Relaxed structures: Fm-3m ZrN(100) on Fm-3m BaS(100)

2 cells of ZrN(100) on 1 of BaS(100), with [010] along [011]; the film is strained by −1.4% and −1.4% in the plane and +0.7% along its normal. The learned potential PET-MAD placed the film on the substrate, for up to three pairs of terminations. DFT then relaxed up to 6 Å on each side of the interface, with the rest of the substrate held and the rest of the film rigid, and the same atoms of each slab alone.

The interface (6 Ba, 12 N, 6 S and 12 Zr atoms), relaxed in r2SCAN+rVV10:
36
Lattice="4.517 0 0 0 4.517 0 0 0 44.8" pbc="T T F"
S 0.002 0.002 7.157
Ba 2.262 2.259 7.151
Ba 0.004 0.004 10.291
S 2.26 2.264 10.283
S 0 0 13.499
Ba 2.259 2.259 13.499
Ba 0 0 16.694
S 2.259 2.259 16.694
Ba 2.262 2.253 19.859
S 0.004 4.512 19.921
Ba 0.001 4.506 22.966
S 2.265 2.249 23.107
Zr 2.282 2.252 25.924
N 0.024 2.252 26.011
N 2.284 4.511 26.011
Zr 0.025 4.511 26.204
N 2.283 2.252 28.214
N 0.025 4.511 28.35
Zr 0.024 2.252 28.36
Zr 2.283 4.511 28.36
N 0.024 2.252 30.641
Zr 2.283 2.252 30.641
Zr 0.024 4.511 30.641
N 2.283 4.511 30.641
Zr 0.024 2.252 32.946
N 2.283 2.252 32.946
N 0.024 4.511 32.946
Zr 2.283 4.511 32.946
Zr 2.282 2.251 35.233
Zr 0.023 4.51 35.233
N 0.025 2.251 35.266
N 2.283 4.509 35.266
Zr 0.024 2.252 37.429
Zr 2.283 4.511 37.429
N 2.284 2.252 37.643
N 0.025 4.511 37.643

The strained slab of Fm-3m ZrN(100) alone (12 N and 12 Zr atoms), relaxed in r2SCAN+rVV10:
24
Lattice="4.517 0 0 0 4.517 0 0 0 25.6" pbc="T T F"
N 0.028 2.256 6.992
N 2.286 4.514 6.992
Zr 2.286 2.256 7.163
Zr 0.028 4.514 7.163
N 2.286 2.256 9.339
N 0.028 4.514 9.339
Zr 0.028 2.256 9.386
Zr 2.286 4.514 9.386
N 0.028 2.256 11.647
Zr 2.286 2.256 11.647
Zr 0.028 4.514 11.647
N 2.286 4.514 11.647
Zr 0.028 2.256 13.952
N 2.286 2.256 13.952
N 0.028 4.514 13.952
Zr 2.286 4.514 13.952
Zr 2.285 2.255 16.239
Zr 0.027 4.513 16.239
N 0.028 2.255 16.272
N 2.287 4.513 16.272
Zr 0.028 2.256 18.435
Zr 2.286 4.514 18.435
N 2.287 2.256 18.649
N 0.029 4.514 18.649
